Relaxed structures: Fd-3m ZrMo2(111) on Fd-3m LaRh2(111)

1 cell of ZrMo2(111) on 1 of LaRh2(111), with [1-10] along [10-1]; the film is strained by +0.5% and +0.5% in the plane and −0.6% along its normal. The learned potential PET-MAD placed the film on the substrate, for up to three pairs of terminations. DFT then relaxed up to 6 Å on each side of the interface, with the rest of the substrate held and the rest of the film rigid, and the same atoms of each slab alone.

The interface (6 La, 12 Mo, 12 Rh and 6 Zr atoms), relaxed in r2SCAN+rVV10:
36
Lattice="5.3938 0 0 -2.6969 4.6712 0 0 0 38.4" pbc="T T F"
La 0.008 3.122 6.641
Rh 1.337 0.762 8.086
Rh 4.074 0.768 8.093
Rh 2.703 3.136 8.092
La -0.001 3.112 9.838
Rh 2.698 1.554 10.214
La 2.694 4.67 10.835
Rh 2.697 0 12.474
Rh -1.348 2.336 12.474
Rh 1.348 2.336 12.474
La 5.389 0.005 14.115
Rh -0.004 3.119 14.69
La 2.695 1.561 15.159
Rh 0.001 1.575 16.917
Rh -1.333 3.889 16.918
Rh 1.337 3.891 16.917
La 2.708 1.558 18.319
Rh -2.682 4.67 19.111
Zr 0.012 3.115 19.489
Mo 1.399 0.801 21.254
Mo 4.011 0.807 21.255
Mo 2.71 3.072 21.255
Zr 0.007 3.119 22.837
Mo 0.005 0.007 23.403
Zr 2.699 1.566 23.941
Mo 0.001 1.564 25.573
Mo -1.344 3.903 25.574
Mo 1.352 3.901 25.574
Zr 2.701 1.568 27.186
Mo 0.005 3.125 27.755
Zr 0.004 0.013 28.28
Mo -1.329 2.356 29.909
Mo 1.344 2.357 29.905
Mo 0.007 4.668 29.907
Zr 0.008 0.021 31.383
Mo 2.696 1.576 31.794

The strained slab of Fd-3m ZrMo2(111) alone (12 Mo and 6 Zr atoms), relaxed in r2SCAN+rVV10:
18
Lattice="5.3938 0 0 -2.6969 4.6712 0 0 0 25.6" pbc="T T F"
Zr -0.004 3.13 6.82
Mo 1.385 0.808 8.22
Mo 4.019 0.806 8.202
Mo 2.7 3.086 8.22
Zr 0.007 3.121 9.842
Mo 0.014 0.003 10.374
Zr 2.704 1.564 10.906
Mo 0.003 1.564 12.544
Mo -1.342 3.903 12.545
Mo 1.354 3.901 12.546
Zr 2.703 1.568 14.157
Mo 0.007 3.125 14.727
Zr 0.006 0.013 15.251
Mo -1.328 2.356 16.881
Mo 1.346 2.357 16.876
Mo 0.008 4.668 16.879
Zr 0.01 0.021 18.355
Mo 2.698 1.576 18.766

The interface (6 La, 12 Mo, 12 Rh and 6 Zr atoms), relaxed in r2SCAN+rVV10:
36
Lattice="5.3938 0 0 -2.6969 4.6712 0 0 0 40.32" pbc="T T F"
La 0.008 3.122 7.433
Rh 1.337 0.762 8.878
Rh 4.074 0.768 8.885
Rh 2.703 3.136 8.884
La -0.001 3.112 10.629
Rh 2.698 1.554 11.005
La 2.694 4.67 11.627
Rh 2.697 0 13.265
Rh -1.348 2.336 13.265
Rh 1.348 2.336 13.265
La -0.002 0.005 14.928
Rh -0.005 3.121 15.447
La 2.697 1.562 16.068
Rh 0.004 1.575 17.632
Rh -1.332 3.893 17.637
Rh 1.343 3.896 17.63
La 2.702 1.57 19.49
Rh 0 0.014 19.775
Mo 0.005 1.639 21.815
Mo -1.279 3.871 21.797
Mo 1.295 3.875 21.815
Zr 2.699 1.575 23.342
Mo 0 0.02 23.903
Zr -0.001 3.134 24.472
Mo 1.347 0.803 26.084
Mo 4.037 0.805 26.084
Mo 2.693 3.135 26.084
Zr -0.007 3.139 27.726
Mo 2.691 1.583 28.275
Zr -0.007 0.027 28.797
Mo 2.693 0.032 30.421
Mo -1.355 2.364 30.419
Mo 1.348 2.362 30.421
Zr -0.003 0.029 32.011
Mo -0.005 3.136 32.464
Zr 2.687 1.588 32.938

The strained slab of Fd-3m ZrMo2(111) alone (12 Mo and 6 Zr atoms), relaxed in r2SCAN+rVV10:
18
Lattice="5.3938 0 0 -2.6969 4.6712 0 0 0 25.6" pbc="T T F"
Mo -1.221 3.839 7.095
Mo -0.072 1.624 7.249
Mo 1.284 3.962 7.253
Zr 2.693 1.587 8.675
Mo 0.007 0.023 9.278
Zr 0.005 3.137 9.822
Mo 1.355 0.807 11.443
Mo 4.042 0.806 11.449
Mo 2.698 3.132 11.442
Zr 0.001 3.138 13.092
Mo 2.699 1.581 13.642
Zr 0.001 0.026 14.164
Mo 2.701 0.031 15.788
Mo -1.347 2.362 15.786
Mo 1.356 2.36 15.788
Zr 0.004 0.028 17.378
Mo 0.003 3.134 17.831
Zr 2.694 1.586 18.305

The interface (6 La, 12 Mo, 12 Rh and 6 Zr atoms), relaxed in r2SCAN+rVV10:
36
Lattice="5.3938 0 0 -2.6969 4.6712 0 0 0 38.4" pbc="T T F"
La 0.008 3.122 6.712
Rh 1.337 0.762 8.157
Rh 4.074 0.768 8.164
Rh 2.703 3.136 8.163
La -0.001 3.112 9.908
Rh 2.698 1.554 10.284
La 2.694 4.67 10.906
Rh 2.697 0 12.545
Rh -1.348 2.336 12.545
Rh 1.348 2.336 12.545
La 0.001 0.001 14.197
Rh 0.006 3.127 14.752
La 2.713 1.56 15.242
Rh -0.05 1.561 16.943
Rh 1.36 3.874 16.929
Rh -1.345 3.844 16.971
La 2.544 1.452 18.449
Rh 0.192 0.124 19.154
Zr -0.831 2.672 20.381
Mo 1.621 4.084 21.03
Zr 1.651 0.987 21.62
Mo 4.366 1.012 23.155
Mo 0.319 3.333 23.156
Mo 3.024 3.332 23.161
Zr 1.671 1.004 24.804
Mo -1.028 2.56 25.329
Zr 1.674 4.119 25.879
Mo 0.324 1.782 27.513
Mo 3.023 1.783 27.514
Mo -1.024 4.114 27.518
Zr 1.673 4.12 29.099
Mo 1.674 1.005 29.657
Zr -1.023 2.563 30.239
Mo 0.281 0.186 31.68
Mo 3.08 0.204 31.682
Mo 1.657 2.611 31.669

The strained slab of Fd-3m ZrMo2(111) alone (12 Mo and 6 Zr atoms), relaxed in r2SCAN+rVV10:
18
Lattice="5.3938 0 0 -2.6969 4.6712 0 0 0 25.6" pbc="T T F"
Zr -1.017 2.573 7.264
Mo 1.688 4.126 7.805
Zr 1.686 1.012 8.249
Mo 4.384 1.019 9.81
Mo 0.332 3.344 9.81
Mo 3.043 3.343 9.814
Zr 1.685 1.013 11.437
Mo -1.014 2.572 11.949
Zr 1.682 4.131 12.506
Mo 0.332 1.794 14.14
Mo 3.031 1.795 14.141
Mo -1.016 4.126 14.145
Zr 1.68 4.132 15.726
Mo 1.682 1.017 16.284
Zr -1.015 2.575 16.866
Mo 0.289 0.198 18.307
Mo 3.088 0.216 18.309
Mo 1.665 2.623 18.295
